Relaxed surfaces of GeCo3Fe2 (P-3m1)

Miller indices refer to the conventional cell with roughly a = 4.0 Å, c = 4.9 Å. A slab's termination, or an adsorbate's site, needn't be the most stable one. Unless it was free, the lattice is the bulk crystal's, which may come from another functional.

A (0001) slab (9 Co, 6 Fe and 3 Ge atoms, net moment 32.2 μB), relaxed in r2SCAN with the first 6 atoms held:
18
Lattice="4.026 0 0 -2.013 3.4866 0 0 0 28.1581" pbc="T T F"
Co 0 2.324 12.029
Fe 2.013 1.162 12.814
Co 0 0 13.65
Fe 0 2.324 14.486
Co 2.013 1.162 15.272
Ge 0 0 16.129
Co 0 2.324 7.215
Fe 2.013 1.162 7.936
Co 0 0 8.653
Fe 0 2.324 9.506
Co 2.013 1.162 10.345
Ge 0 0 11.163
Co 0 2.324 16.978
Fe 2.013 1.162 17.774
Co 0 0 18.548
Fe 0 2.324 19.55
Co 2.013 1.162 20.115
Ge 0 0 20.947

A (01-12) slab (18 Co, 12 Fe and 6 Ge atoms, net moment 64.5 μB), relaxed in r2SCAN:
36
Lattice="4.026 0 0 0 8.5565 0 0 0 24.294" pbc="T T F"
Ge 0 0.004 6.984
Fe 0 5.72 7.121
Co 2.013 1.395 7.198
Fe 0 2.828 7.155
Co 2.013 4.292 7.174
Co 2.013 7.133 7.209
Ge 2.013 2.828 9.13
Co 0 4.283 9.101
Fe 2.013 5.702 9.101
Co 0 7.131 9.129
Fe 2.013 8.549 9.134
Co 0 1.383 9.163
Fe 0 2.833 11.13
Ge 0 5.687 11.129
Co 2.013 7.123 11.131
Fe 0 8.527 11.148
Co 2.013 1.406 11.159
Co 2.013 4.238 11.156
Co 0 1.413 13.138
Co 0 4.244 13.135
Fe 2.013 5.68 13.146
Fe 2.013 2.818 13.164
Co 0 7.084 13.163
Ge 2.013 8.52 13.165
Co 2.013 4.267 15.131
Co 2.013 1.368 15.193
Ge 0 2.823 15.164
Fe 0 5.658 15.16
Co 2.013 7.076 15.165
Fe 0 8.505 15.193
Co 0 1.358 17.12
Fe 2.013 2.823 17.139
Co 0 4.255 17.096
Co 0 7.074 17.085
Fe 2.013 8.488 17.173
Ge 2.013 5.647 17.31

A (11-20) slab (18 Co, 12 Fe and 6 Ge atoms, net moment 64.5 μB), relaxed in r2SCAN:
36
Lattice="4.9587 0 0 0 6.9732 0 0 0 24.2049" pbc="T T F"
Ge 0 0 6.954
Fe 1.637 2.347 7.111
Fe 3.322 4.626 7.111
Co 2.479 0 7.158
Co 4.072 2.314 7.162
Co 0.887 4.659 7.162
Fe 3.314 1.147 9.08
Co 0.848 1.156 9.1
Ge 0 3.487 9.088
Co 2.479 3.487 9.101
Fe 1.645 5.827 9.08
Co 4.11 5.817 9.1
Ge 0 0 11.1
Co 2.479 0 11.115
Fe 1.643 2.318 11.095
Co 4.1 2.328 11.101
Co 0.859 4.645 11.101
Fe 3.316 4.655 11.095
Co 0.859 1.158 13.104
Fe 3.316 1.168 13.11
Ge 0 3.487 13.105
Co 2.479 3.487 13.09
Fe 1.643 5.805 13.11
Co 4.1 5.815 13.104
Ge 0 0 15.116
Co 2.479 0 15.104
Fe 1.645 2.34 15.125
Co 4.11 2.331 15.105
Co 0.848 4.642 15.105
Fe 3.314 4.633 15.125
Co 0.887 1.172 17.043
Co 2.479 3.487 17.047
Co 4.072 5.801 17.043
Fe 3.322 1.14 17.094
Fe 1.637 5.833 17.094
Ge 0 3.487 17.251

A (01-11) slab (24 Co, 16 Fe and 8 Ge atoms, net moment 87.8 μB), relaxed in r2SCAN:
48
Lattice="4.026 0 0 0 12.1235 0 0 0 25.5485" pbc="T T F"
Co 0 2.162 7.208
Fe 2.013 3.497 7.681
Fe 0 9.408 7.703
Co 2.013 10.731 8.144
Co 0 4.752 8.167
Ge 2.013 6.147 8.408
Ge 0 12.115 8.413
Co 2.013 1.377 8.904
Co 0 7.403 9.012
Fe 2.013 8.69 9.367
Fe 0 2.698 9.458
Co 0 10.078 9.938
Co 2.013 4.054 9.975
Fe 0 5.387 10.446
Fe 2.013 11.444 10.387
Co 0 0.622 10.86
Co 2.013 6.685 10.913
Ge 2.013 1.997 11.314
Ge 0 8.058 11.353
Co 0 3.372 11.838
Co 2.013 9.427 11.799
Fe 2.013 4.694 12.34
Fe 0 10.741 12.302
Co 2.013 12.098 12.746
Co 0 6.042 12.803
Fe 0 1.322 13.209
Fe 2.013 7.399 13.247
Co 2.013 2.644 13.711
Co 0 8.712 13.749
Ge 0 4.02 14.234
Ge 2.013 10.082 14.195
Co 0 11.454 14.635
Co 2.013 5.394 14.689
Fe 2.013 0.629 15.103
Fe 0 6.696 15.161
Co 0 1.962 15.573
Co 2.013 8.062 15.61
Fe 2.013 3.318 16.09
Fe 0 9.45 16.181
Co 2.013 10.737 16.536
Co 0 4.639 16.645
Ge 2.013 6.025 17.135
Ge 0 11.992 17.14
Co 2.013 1.265 17.382
Co 0 7.409 17.405
Fe 2.013 8.731 17.846
Fe 0 2.52 17.867
Co 2.013 3.855 18.34
